Relaxed structures: Ti2AlC on CdZnTe2(110)

The contact is strained to fit the semiconductor's face, in one or more orientations, and the learned potential PET-MAD chose the terminations. DFT then relaxed each cell, with the semiconductor's middle held.

A periodic cell with two interfaces (Al33C44Cd18Te42Ti88Zn21), relaxed in r2SCAN:
246
Lattice="4.4678 6.3763 0 -8.9355 6.3763 0 -0.1855 1.0959 54.9635" pbc="T T T"
Zn -4.468 6.376 1.117
Zn 0 6.376 1.117
Te -6.702 7.841 1.117
Te -2.234 7.841 1.117
Te 2.234 7.841 1.117
Zn -4.468 12.753 1.117
Cd -2.234 3.188 3.351
Te -4.468 4.912 3.351
Te 0 4.912 3.351
Cd -6.702 9.565 3.351
Cd -2.234 9.564 3.351
Te -4.468 11.288 3.351
Zn -4.468 6.376 5.585
Zn 0 6.376 5.585
Te -6.702 7.841 5.585
Te -2.234 7.841 5.585
Te 2.234 7.841 5.585
Zn -4.468 12.753 5.585
Cd -2.28 3.171 7.847
Te -4.48 4.931 7.843
Te -0.016 4.855 7.779
Cd -6.67 9.544 7.844
Cd -2.23 9.564 7.817
Te -4.45 11.295 7.785
Zn -4.42 12.852 9.928
Zn -0.125 6.326 9.978
Te 2.173 7.715 10.002
Zn -4.424 6.317 10.138
Te -6.638 7.874 10.131
Te -2.273 7.864 10.07
Cd 2.177 3.579 12.014
Te -4.408 11.466 12.142
Te -0.274 4.916 12.191
Cd -2.242 9.697 12.194
Cd -2.198 2.833 12.343
Te -4.31 4.722 12.29
Te -0.495 1.912 14.88
Te 2.194 4.014 14.944
Zn -0.958 5.319 14.896
Te -6.133 6.755 14.908
Te 0.531 7.89 14.913
Te -3.186 8.931 14.866
Zn -4.27 11.825 14.872
Zn -3.802 5.056 14.966
Ti -5.514 8.729 16.993
Ti -1.944 1.784 17.123
Ti 0.522 3.529 17.064
Ti 3.036 5.276 17.128
Ti -7.98 6.993 17.061
Ti -2.659 7.544 17.117
Ti -0.239 9.354 17.141
Ti -3.064 10.518 17.1
Ti -2.303 4.684 17.173
Ti -5.095 5.799 17.186
Ti 0.146 6.412 17.163
C -4.427 7.398 18.221
C -7.277 8.561 18.174
C -4.834 10.293 18.2
C -1.209 3.32 18.264
C 1.251 5.062 18.252
C -6.876 5.671 18.275
C -1.593 6.219 18.294
C 3.677 6.832 18.255
C 0.803 7.974 18.322
C -2.007 9.123 18.251
C -4.028 4.482 18.354
Ti -0.086 1.99 19.405
Ti -0.498 4.866 19.446
Ti 1.93 6.618 19.442
Ti -6.19 7.236 19.397
Ti -3.766 8.954 19.404
Ti -6.593 10.091 19.39
Ti -4.16 11.848 19.426
Ti -2.939 3.14 19.475
Ti -3.355 6.06 19.465
Ti -0.932 7.789 19.459
Ti -1.339 10.679 19.462
Al -1.797 1.829 21.72
Al 0.629 3.572 21.71
Al -2.217 4.745 21.729
Al 3.048 5.302 21.71
Al -5.095 5.905 21.719
Al 0.209 6.472 21.722
Al -7.912 7.054 21.705
Al -2.656 7.655 21.723
Al -5.478 8.797 21.704
Al -0.209 9.371 21.733
Al -3.063 10.531 21.719
Ti -0.099 1.986 24.01
Ti -2.944 3.145 24.008
Ti -0.506 4.883 24.01
Ti -3.353 6.044 24.009
Ti 1.93 6.622 24.009
Ti -6.195 7.205 24.011
Ti -0.917 7.782 24.009
Ti -3.759 8.943 24.012
Ti -6.598 10.1 24.01
Ti -1.324 10.681 24.008
Ti -4.165 11.842 24.008
C -1.192 3.332 25.172
C -4.037 4.492 25.17
C 1.245 5.071 25.172
C -6.88 5.653 25.173
C -1.6 6.23 25.172
C 3.682 6.811 25.172
C -4.443 7.391 25.173
C 0.837 7.97 25.171
C -7.284 8.55 25.174
C -2.006 9.13 25.174
C -4.848 10.291 25.174
Ti 0.559 3.521 26.336
Ti -2.284 4.679 26.335
Ti 2.996 5.26 26.336
Ti -5.127 5.839 26.335
Ti 0.153 6.419 26.335
Ti -7.97 6.999 26.336
Ti -2.69 7.578 26.336
Ti 2.59 8.158 26.335
Ti -5.533 8.738 26.337
Ti -0.253 9.317 26.335
Ti -3.096 10.477 26.336
Al -0.156 1.931 28.63
Al -2.996 3.091 28.629
Al -0.561 4.83 28.629
Al -3.404 5.988 28.629
Al 1.875 6.568 28.629
Al -6.247 7.148 28.63
Al -0.967 7.728 28.629
Al -3.809 8.887 28.631
Al -6.653 10.048 28.629
Al -1.374 10.626 28.629
Al -4.217 11.786 28.63
Ti 0.558 3.52 30.923
Ti -2.285 4.679 30.922
Ti 2.995 5.26 30.924
Ti -5.128 5.84 30.923
Ti 0.151 6.418 30.923
Ti -7.972 6.997 30.925
Ti -2.691 7.578 30.922
Ti 2.589 8.156 30.924
Ti -5.534 8.737 30.923
Ti -0.254 9.318 30.921
Ti -3.097 10.477 30.923
C -1.195 3.332 32.086
C -4.037 4.493 32.085
C 1.241 5.071 32.086
C -6.88 5.651 32.088
C -1.601 6.231 32.086
C 3.679 6.809 32.089
C -4.443 7.389 32.087
C 0.834 7.97 32.085
C -7.287 8.549 32.085
C -2.006 9.13 32.085
C -4.849 10.288 32.085
Ti -2.949 3.145 33.246
Ti -0.512 4.883 33.249
Ti -3.352 6.043 33.249
Ti 1.921 6.623 33.25
Ti -6.194 7.204 33.249
Ti -0.919 7.784 33.248
Ti -3.756 8.94 33.247
Ti -6.6 10.1 33.247
Ti -1.319 10.68 33.249
Ti -0.103 1.985 33.251
Ti -4.164 11.837 33.251
Al 0.621 3.592 35.532
Al -2.252 4.728 35.548
Al 3.034 5.312 35.524
Al -5.073 5.887 35.549
Al 0.166 6.478 35.538
Al -7.906 7.056 35.531
Al 2.62 8.227 35.53
Al -5.45 8.805 35.546
Al -0.206 9.359 35.548
Al -3.026 10.501 35.541
Al -2.649 7.631 35.562
Ti -0.114 2.007 37.769
Ti -2.966 3.138 37.849
Ti -0.54 4.881 37.82
Ti 1.89 6.627 37.786
Ti -6.175 7.228 37.812
Ti -6.58 10.093 37.818
Ti -1.311 10.655 37.844
Ti -4.168 11.81 37.778
Ti -3.353 6.044 37.856
Ti -0.928 7.791 37.862
Ti -3.744 8.934 37.886
C -6.885 5.668 38.916
C 3.66 6.81 38.856
C -1.226 3.327 38.999
C -4.029 4.462 39.043
C 1.242 5.046 38.953
C -1.591 6.222 39.019
C 0.827 7.958 39.044
C -7.278 8.555 38.989
C -4.445 7.403 39.056
C -2.012 9.135 39.08
C -4.838 10.289 39.053
Ti -8.033 6.992 40.027
Ti 0.536 3.495 40.081
Ti 3.002 5.315 40.074
Ti -5.145 5.836 40.079
Ti 0.168 6.371 40.131
Ti 2.634 8.123 40.103
Ti -2.313 4.691 40.192
Ti -2.656 7.544 40.213
Ti -5.552 8.746 40.248
Ti -0.25 9.282 40.226
Ti -3.078 10.551 40.164
Te -6.538 6.663 42.223
Te 1.846 4.201 42.269
Zn 3.807 6.863 42.277
Te -2.838 2.898 42.421
Zn -3.677 5.983 42.384
Zn -1.128 7.081 42.367
Te -3.376 9.081 42.508
Cd -2.506 10.765 44.822
Te -0.344 6.201 44.87
Te -4.712 12.556 44.918
Cd -2.264 4.165 45.031
Te -4.528 5.803 45.045
Cd 1.959 4.585 45.148
Zn -4.615 7.451 47.124
Te -6.874 8.956 47.093
Te -2.483 9.014 47.089
Zn -0.167 1.125 47.192
Zn -0.305 7.505 47.165
Te 2.031 8.853 47.214
Cd -2.419 4.284 49.379
Cd 2.048 4.284 49.379
Te -4.653 6.008 49.379
Te -0.186 6.008 49.379
Cd -2.419 10.66 49.379
Te -4.653 12.384 49.379
Zn -0.186 1.096 51.613
Zn -4.653 7.472 51.613
Zn -0.186 7.472 51.613
Te -6.887 8.937 51.613
Te -2.419 8.937 51.613
Te 2.048 8.937 51.613
Cd -2.419 4.284 53.847
Cd 2.048 4.284 53.847
Te -4.653 6.008 53.847
Te -0.186 6.008 53.847
Cd -2.419 10.66 53.847
Te -4.653 12.384 53.847

A periodic cell with two interfaces (Al45C60Cd24Te55Ti120Zn27), relaxed in r2SCAN:
331
Lattice="-8.9355 0 0 -4.4678 -12.7527 0 -4.5796 -5.961 54.9922" pbc="T T T"
Zn -13.403 -12.753 1.117
Zn -8.936 -12.753 1.117
Te -11.169 -11.288 1.117
Te -6.702 -11.288 1.117
Zn -8.935 -6.376 1.117
Zn -4.468 -6.376 1.117
Te -6.702 -4.912 1.117
Te -2.234 -4.912 1.117
Cd -11.169 -9.565 3.351
Cd -6.702 -9.565 3.351
Te -8.936 -7.841 3.351
Te -4.468 -7.841 3.351
Cd -6.702 -3.188 3.351
Cd -2.234 -3.188 3.351
Te -8.936 -1.464 3.351
Te -4.468 -1.464 3.351
Zn -13.403 -12.753 5.585
Zn -8.936 -12.753 5.585
Te -11.169 -11.288 5.585
Te -6.702 -11.288 5.585
Zn -8.935 -6.376 5.585
Zn -4.468 -6.376 5.585
Te -6.702 -4.912 5.585
Te -2.234 -4.912 5.585
Te -8.903 -1.532 7.725
Cd -6.648 -9.539 7.83
Te -8.94 -7.852 7.825
Cd -6.648 -3.225 7.833
Te -4.45 -1.468 7.784
Cd -11.237 -9.559 7.855
Te -4.468 -7.72 7.892
Cd -2.227 -3.224 7.85
Zn -8.826 -6.215 9.941
Zn -9.031 -12.724 10.02
Te -6.655 -11.485 9.954
Zn -13.462 -13.126 10.127
Te -11.306 -11.367 10.078
Zn -4.423 -6.088 10.101
Te -11.042 -4.735 10.23
Te -6.705 -4.676 10.23
Cd -1.619 -2.234 11.732
Cd -7.475 -2.133 11.701
Cd -6.458 -9.577 11.917
Cd -10.919 -9.426 12.091
Te -8.62 -7.834 12.07
Te -4.296 -7.832 12.107
Te -4.587 -1.553 12.093
Te -6.33 -4.915 14.6
Te -12.223 -13.834 14.67
Zn -9.205 -13.635 14.682
Te -10.185 -10.589 14.669
Te -6.01 -10.474 14.667
Zn -4.727 -7.456 14.704
Zn -8.047 -7.366 14.663
Te -2.042 -2.52 14.744
Te -10.874 -6.114 14.754
Ti -12.319 -11.825 16.799
Ti -7.871 -9.269 16.813
Ti -13.832 -14.375 16.885
Ti -7.886 -14.367 16.938
Ti -10.79 -14.35 16.925
Ti -9.348 -11.882 16.919
Ti -6.392 -11.859 16.91
Ti -10.867 -9.248 16.911
Ti -4.883 -9.236 16.887
Ti -6.388 -6.709 16.853
Ti -10.844 -4.2 16.92
Ti -7.855 -4.175 16.866
Ti -4.879 -4.156 16.874
Ti -9.364 -6.708 16.968
Ti -3.391 -6.725 16.974
C -12.319 -13.51 18.044
C -10.849 -10.973 18.032
C -7.865 -10.979 18.005
C -4.886 -10.983 17.998
C -9.357 -8.434 18.026
C -6.385 -8.43 17.996
C -7.859 -5.856 18.035
C -4.9 -5.854 18.031
C -9.353 -3.317 18.03
C -6.375 -3.326 18.018
C -9.35 -13.527 18.139
C -6.376 -13.543 18.069
C -12.342 -8.418 18.082
C -10.842 -5.876 18.147
C -3.386 -3.326 18.061
Ti -13.81 -12.67 19.216
Ti -10.856 -12.658 19.241
Ti -12.347 -10.14 19.216
Ti -9.346 -10.132 19.208
Ti -6.378 -10.125 19.191
Ti -7.858 -7.583 19.212
Ti -4.912 -7.569 19.229
Ti -6.377 -5.023 19.218
Ti -7.859 -2.469 19.218
Ti -1.899 -2.486 19.239
Ti -7.853 -12.67 19.259
Ti -10.838 -7.593 19.264
Ti -9.33 -5.009 19.254
Ti -3.417 -5.022 19.255
Ti -4.891 -2.491 19.259
Al -13.819 -14.381 21.523
Al -10.845 -14.38 21.531
Al -7.86 -14.393 21.534
Al -12.339 -11.835 21.529
Al -9.352 -11.834 21.529
Al -6.36 -11.826 21.525
Al -10.843 -9.307 21.528
Al -7.861 -9.292 21.511
Al -4.894 -9.29 21.518
Al -9.344 -6.734 21.531
Al -6.384 -6.727 21.521
Al -3.404 -6.74 21.534
Al -10.838 -4.184 21.534
Al -7.852 -4.171 21.529
Al -4.894 -4.186 21.538
Ti -15.312 -15.224 23.831
Ti -12.331 -15.223 23.831
Ti -9.355 -15.225 23.828
Ti -13.822 -12.673 23.827
Ti -10.845 -12.672 23.83
Ti -7.865 -12.673 23.826
Ti -12.334 -10.123 23.827
Ti -9.354 -10.123 23.829
Ti -6.377 -10.123 23.831
Ti -10.844 -7.574 23.829
Ti -7.864 -7.574 23.829
Ti -4.889 -7.573 23.829
Ti -9.353 -5.022 23.828
Ti -6.376 -5.022 23.832
Ti -3.397 -5.022 23.83
C -12.332 -13.521 25.002
C -9.353 -13.521 25.001
C -6.375 -13.521 25.001
C -13.822 -10.971 25.002
C -10.843 -10.97 25.002
C -7.864 -10.972 25.001
C -12.332 -8.421 24.999
C -9.354 -8.421 25
C -6.375 -8.421 25.002
C -10.842 -5.871 25.001
C -7.864 -5.871 25.002
C -4.885 -5.871 25.002
C -9.353 -3.32 25.002
C -6.375 -3.319 25.004
C -3.396 -3.319 25.002
Ti -13.82 -14.37 26.172
Ti -10.841 -14.37 26.172
Ti -7.863 -14.369 26.172
Ti -12.331 -11.818 26.172
Ti -9.352 -11.819 26.17
Ti -6.374 -11.82 26.172
Ti -10.842 -9.269 26.171
Ti -7.863 -9.269 26.172
Ti -4.884 -9.268 26.171
Ti -12.33 -6.719 26.171
Ti -9.352 -6.719 26.171
Ti -6.373 -6.718 26.172
Ti -10.841 -4.168 26.171
Ti -7.863 -4.168 26.173
Ti -4.884 -4.167 26.173
Al -15.311 -15.207 28.477
Al -12.331 -15.207 28.477
Al -9.352 -15.207 28.477
Al -13.82 -12.658 28.477
Al -10.841 -12.657 28.477
Al -7.863 -12.657 28.477
Al -12.331 -10.106 28.476
Al -9.354 -10.107 28.477
Al -6.374 -10.107 28.477
Al -10.841 -7.557 28.477
Al -7.863 -7.556 28.477
Al -4.885 -7.556 28.476
Al -9.352 -5.006 28.477
Al -6.373 -5.006 28.477
Al -3.396 -5.006 28.476
Ti -13.819 -14.367 30.78
Ti -10.84 -14.367 30.781
Ti -7.862 -14.367 30.782
Ti -12.329 -11.817 30.78
Ti -9.351 -11.817 30.782
Ti -6.372 -11.817 30.781
Ti -10.84 -9.267 30.782
Ti -7.862 -9.267 30.781
Ti -4.883 -9.267 30.781
Ti -12.33 -6.716 30.781
Ti -9.351 -6.717 30.782
Ti -6.372 -6.716 30.78
Ti -10.84 -4.166 30.782
Ti -7.861 -4.165 30.781
Ti -4.883 -4.165 30.781
C -6.374 -8.419 31.95
C -13.82 -16.069 31.951
C -10.841 -16.069 31.95
C -7.863 -16.069 31.953
C -12.331 -13.518 31.951
C -9.352 -13.518 31.953
C -6.374 -13.518 31.951
C -13.82 -10.97 31.952
C -10.842 -10.969 31.951
C -7.863 -10.969 31.952
C -12.331 -8.419 31.952
C -9.352 -8.419 31.954
C -10.841 -5.868 31.952
C -7.863 -5.869 31.952
C -4.884 -5.868 31.951
Ti -15.309 -15.22 33.122
Ti -12.332 -15.22 33.122
Ti -9.354 -15.22 33.125
Ti -13.822 -12.671 33.125
Ti -10.844 -12.669 33.124
Ti -7.863 -12.669 33.124
Ti -12.333 -10.121 33.123
Ti -9.354 -10.123 33.125
Ti -6.374 -10.121 33.123
Ti -10.843 -7.572 33.123
Ti -7.862 -7.571 33.124
Ti -4.887 -7.57 33.123
Ti -9.352 -5.018 33.124
Ti -6.374 -5.019 33.122
Ti -3.396 -5.019 33.124
Al -13.815 -14.377 35.436
Al -10.853 -14.378 35.423
Al -7.846 -14.376 35.425
Al -12.346 -11.828 35.425
Al -9.349 -11.837 35.424
Al -6.358 -11.831 35.431
Al -10.845 -9.307 35.423
Al -7.852 -9.296 35.433
Al -4.891 -9.284 35.434
Al -12.337 -6.731 35.414
Al -9.345 -6.73 35.416
Al -6.373 -6.718 35.423
Al -10.836 -4.168 35.421
Al -7.851 -4.164 35.423
Al -4.888 -4.177 35.412
Ti -15.289 -15.214 37.73
Ti -12.337 -15.221 37.749
Ti -9.355 -15.219 37.693
Ti -13.819 -12.675 37.746
Ti -10.864 -12.653 37.704
Ti -7.841 -12.646 37.715
Ti -12.351 -10.129 37.738
Ti -9.348 -10.124 37.726
Ti -10.845 -7.59 37.681
Ti -7.847 -7.577 37.707
Ti -4.898 -7.571 37.719
Ti -12.349 -5.012 37.689
Ti -9.324 -5.001 37.701
Ti -6.366 -5.01 37.721
Ti -6.367 -10.13 37.759
C -9.349 -13.485 38.812
C -10.845 -5.879 38.797
C -13.814 -16.08 38.947
C -10.834 -16.068 38.929
C -7.851 -16.059 38.874
C -15.311 -13.52 38.933
C -12.335 -13.527 38.931
C -10.854 -10.957 38.909
C -7.866 -10.963 38.946
C -12.328 -8.418 38.892
C -9.358 -8.418 38.88
C -6.372 -8.43 38.932
C -7.841 -5.865 38.887
C -4.896 -5.847 38.908
C -13.823 -10.978 38.967
Ti -15.316 -16.963 40.012
Ti -10.789 -14.328 40.004
Ti -7.904 -14.338 40.006
Ti -9.371 -11.826 40.043
Ti -12.337 -6.715 39.992
Ti -9.349 -6.712 39.962
Ti -12.303 -16.936 40.103
Ti -9.324 -16.892 40.07
Ti -13.842 -14.388 40.142
Ti -12.332 -11.843 40.085
Ti -6.373 -11.824 40.109
Ti -13.81 -9.248 40.082
Ti -10.845 -9.239 40.055
Ti -7.872 -9.233 40.066
Ti -6.381 -6.713 40.075
Te -15.847 -15.463 42.22
Te -12.089 -15.078 42.22
Zn -9.158 -13.412 42.22
Te -10.806 -6.17 42.174
Zn -13.852 -12.69 42.343
Te -10.991 -10.849 42.341
Te -6.497 -10.14 42.344
Zn -13.501 -7.647 42.268
Zn -8.153 -7.457 42.25
Te -6.069 -5.247 42.367
Cd -10.966 -9.273 44.803
Te -8.745 -7.57 44.947
Te -9.167 -13.691 44.953
Te -13.696 -13.433 45.04
Te -13.235 -7.611 44.983
Cd -15.812 -15.269 45.173
Cd -11.509 -15.202 45.153
Cd -6.526 -9.218 45.189
Te -15.667 -17.27 47.104
Te -11.233 -17.235 47.076
Zn -8.947 -6.013 47.131
Zn -4.503 -5.98 47.123
Zn -9.138 -12.331 47.218
Te -11.274 -10.821 47.166
Zn -13.514 -12.212 47.323
Te -6.875 -10.939 47.293
Cd -15.749 -15.526 49.408
Cd -11.281 -15.526 49.408
Te -13.515 -13.802 49.408
Te -9.047 -13.802 49.408
Cd -11.281 -9.149 49.408
Cd -6.813 -9.149 49.408
Te -13.515 -7.426 49.408
Te -9.047 -7.426 49.408
Te -15.749 -17.249 51.641
Te -11.281 -17.249 51.641
Zn -13.515 -12.337 51.641
Zn -9.047 -12.337 51.641
Te -11.281 -10.873 51.641
Te -6.813 -10.873 51.641
Zn -9.047 -5.961 51.641
Zn -4.58 -5.961 51.641
Cd -15.749 -15.526 53.875
Cd -11.281 -15.526 53.875
Te -13.515 -13.802 53.875
Te -9.047 -13.802 53.875
Cd -11.281 -9.149 53.875
Cd -6.813 -9.149 53.875
Te -13.515 -7.426 53.875
Te -9.047 -7.426 53.875

A periodic cell with two interfaces (Al33C44Cd18Te40Ti88Zn22), relaxed in r2SCAN:
245
Lattice="4.4678 6.3763 0 -8.9355 6.3763 0 4.5848 -1.4396 54.9" pbc="T T T"
Zn -4.468 6.376 1.117
Zn 0 6.376 1.117
Zn 4.468 6.376 1.117
Te -6.702 7.841 1.117
Te -2.234 7.841 1.117
Te 2.234 7.841 1.117
Cd -2.234 3.188 3.351
Cd 2.234 3.188 3.351
Te -4.468 4.912 3.351
Te 0 4.912 3.351
Cd -2.234 9.564 3.351
Te -4.468 11.288 3.351
Zn -4.468 6.376 5.585
Zn 0 6.376 5.585
Zn 4.468 6.376 5.585
Te -6.702 7.841 5.585
Te -2.234 7.841 5.585
Te 2.234 7.841 5.585
Cd -2.237 3.189 7.827
Te -4.453 4.933 7.829
Te 0.009 4.89 7.793
Cd -2.214 9.581 7.806
Te -4.459 11.269 7.789
Cd 2.25 3.145 7.864
Zn 4.502 6.347 10.012
Zn -0.083 6.42 9.961
Te 2.248 7.745 9.981
Zn -4.381 6.358 10.102
Te -6.666 7.802 10.117
Te -2.246 7.929 10.076
Cd 2.173 3.446 12.048
Cd -2.103 3.027 12.201
Te -0.127 5.039 12.193
Te -4.264 4.801 12.255
Te 4.492 4.969 12.268
Cd -2.16 9.677 12.325
Zn -0.51 5.661 14.839
Te 2.134 8.099 14.82
Te -2.462 8.18 14.797
Zn -3.431 5.064 14.893
Zn 4.191 5.584 14.906
Te 1.768 3.362 14.961
Te -6.286 6.277 14.955
Ti -1.979 6.329 17.004
Ti 2.075 1.686 17.121
Ti -2.806 3.465 17.075
Ti 0.058 4.049 17.052
Ti 2.94 4.609 17.119
Ti -4.846 5.734 17.15
Ti 0.873 6.935 17.053
Ti 3.706 7.458 17.105
Ti -4.026 8.68 17.058
Ti -1.153 9.261 17.052
Ti -3.229 11.605 17.14
C 0.447 2.301 18.21
C 3.296 2.877 18.235
C -4.41 4.032 18.246
C -1.576 4.625 18.19
C 1.271 5.201 18.187
C -3.605 6.955 18.179
C -0.758 7.525 18.152
C 2.088 8.089 18.229
C -2.788 9.83 18.187
C 4.112 5.785 18.312
C -6.453 6.345 18.321
Ti 0.861 0.588 19.445
Ti -1.168 2.905 19.381
Ti 1.671 3.474 19.392
Ti 4.531 4.033 19.42
Ti -3.183 5.223 19.388
Ti -0.36 5.805 19.365
Ti 2.473 6.366 19.416
Ti -5.206 7.533 19.411
Ti -2.367 8.097 19.36
Ti 0.455 8.681 19.383
Ti -1.573 10.978 19.424
Al 2.116 1.806 21.695
Al -2.767 3.527 21.678
Al 0.068 4.126 21.677
Al 2.915 4.687 21.692
Al 5.761 5.263 21.701
Al -4.792 5.844 21.692
Al -1.952 6.429 21.675
Al 0.874 7.007 21.686
Al 3.716 7.611 21.695
Al -3.962 8.736 21.688
Al -1.138 9.303 21.688
Ti 0.865 0.574 23.981
Ti -1.166 2.893 23.983
Ti 1.677 3.472 23.983
Ti 4.521 4.049 23.983
Ti -3.194 5.21 23.982
Ti -0.354 5.791 23.983
Ti 2.489 6.37 23.982
Ti -5.225 7.528 23.984
Ti -2.382 8.107 23.985
Ti 0.46 8.688 23.983
Ti -1.57 11.004 23.983
C 2.489 -0.018 25.145
C 0.457 2.302 25.147
C 3.3 2.88 25.147
C -4.415 4.04 25.146
C -1.573 4.62 25.148
C 1.269 5.201 25.146
C 4.113 5.779 25.145
C -3.604 6.938 25.147
C -0.76 7.518 25.149
C 2.083 8.098 25.148
C -2.792 9.836 25.147
Ti 2.08 1.711 26.309
Ti -2.793 3.45 26.31
Ti 0.05 4.03 26.31
Ti 2.892 4.609 26.309
Ti 5.736 5.189 26.309
Ti -4.824 5.768 26.309
Ti -1.981 6.348 26.311
Ti 0.863 6.928 26.31
Ti 3.705 7.507 26.309
Ti -4.012 8.667 26.31
Ti -1.168 9.247 26.31
Al 0.841 0.491 28.607
Al -1.189 2.809 28.608
Al 1.654 3.389 28.607
Al 4.497 3.969 28.606
Al -3.221 5.128 28.609
Al -0.378 5.707 28.609
Al 2.467 6.287 28.608
Al -5.252 7.446 28.608
Al -2.408 8.026 28.609
Al 0.435 8.607 28.609
Al -1.596 10.925 28.607
Ti 2.08 1.707 30.905
Ti -2.794 3.447 30.905
Ti 0.048 4.026 30.905
Ti 2.892 4.606 30.904
Ti 5.736 5.186 30.904
Ti -4.825 5.765 30.905
Ti -1.982 6.344 30.905
Ti 0.861 6.924 30.904
Ti 3.705 7.504 30.905
Ti -4.012 8.664 30.904
Ti -1.17 9.243 30.905
C 2.488 -0.022 32.068
C 0.457 2.297 32.069
C 3.3 2.877 32.067
C -1.574 4.615 32.071
C 1.269 5.194 32.068
C 4.113 5.775 32.067
C -3.605 6.935 32.068
C -0.763 7.514 32.068
C 2.081 8.093 32.067
C -2.793 9.834 32.069
C 0.051 10.413 32.07
Ti 0.866 0.567 33.231
Ti 3.708 1.149 33.23
Ti -1.167 2.884 33.231
Ti 1.679 3.466 33.232
Ti 4.519 4.047 33.231
Ti -3.197 5.207 33.234
Ti -0.353 5.786 33.231
Ti 2.491 6.363 33.229
Ti -2.386 8.105 33.23
Ti 0.458 8.682 33.229
Ti -1.572 11.002 33.233
Al 2.109 1.774 35.532
Al 4.946 2.372 35.542
Al -2.782 3.517 35.514
Al 0.076 4.1 35.514
Al 2.923 4.686 35.534
Al 5.752 5.25 35.528
Al -4.82 5.862 35.524
Al -1.958 6.44 35.522
Al 0.904 6.996 35.527
Al 3.733 7.557 35.52
Al -1.152 9.312 35.528
Ti 3.712 1.154 37.842
Ti -1.182 2.843 37.766
Ti 1.695 3.469 37.801
Ti 4.519 4.049 37.846
Ti -3.215 5.211 37.771
Ti -0.346 5.787 37.786
Ti 2.501 6.355 37.842
Ti 5.326 6.927 37.825
Ti -2.395 8.095 37.84
Ti 0.455 8.655 37.808
Ti -1.593 10.986 37.804
C 0.46 2.279 38.939
C -1.594 4.59 38.88
C 0.041 10.409 38.921
C 2.488 -0.031 38.979
C 3.299 2.879 39.015
C 6.145 3.442 39.038
C 1.266 5.204 38.992
C -3.607 6.921 39.028
C -0.775 7.495 39
C 2.072 8.065 39.019
C 4.112 5.784 39.055
Ti 0.014 3.991 39.991
Ti 2.062 1.731 40.122
Ti -2.81 3.459 40.065
Ti 5.745 5.18 40.146
Ti -4.831 5.715 40.113
Ti -1.964 6.26 40.111
Ti -1.126 9.236 40.125
Ti 4.925 2.3 40.185
Ti 2.879 4.591 40.174
Ti 0.832 6.892 40.178
Ti 3.701 7.548 40.165
Zn 1.38 3.469 42.212
Zn -1.301 4.04 42.234
Zn 4.313 4.025 42.349
Te -2.26 7.836 42.274
Zn 0.389 10.395 42.279
Te 2.489 -0.001 42.379
Te 2.463 6.456 42.437
Cd 2.337 1.678 44.746
Te 0.098 3.526 44.733
Cd 2.373 8.092 44.81
Te 0.212 9.905 44.919
Te 4.494 3.49 44.974
Cd -2.1 8.355 45.09
Te 2.332 0.034 47.053
Zn 0.143 4.918 47.064
Zn -4.342 4.98 47.121
Zn 4.557 4.978 47.137
Te -2.084 6.394 47.077
Te 2.337 6.416 47.075
Cd 2.351 1.749 49.315
Te 0.117 3.472 49.315
Te 4.585 3.472 49.315
Cd -2.117 8.125 49.315
Cd 2.351 8.125 49.315
Te 0.117 9.848 49.315
Zn -4.351 4.937 51.549
Zn 0.117 4.937 51.549
Zn 4.585 4.937 51.549
Te -2.117 6.401 51.549
Te 2.351 6.401 51.549
Te 6.819 6.401 51.549
Cd 2.351 1.749 53.783
Te 0.117 3.472 53.783
Te 4.585 3.472 53.783
Cd -2.117 8.125 53.783
Cd 2.351 8.125 53.783
Te 0.117 9.848 53.783
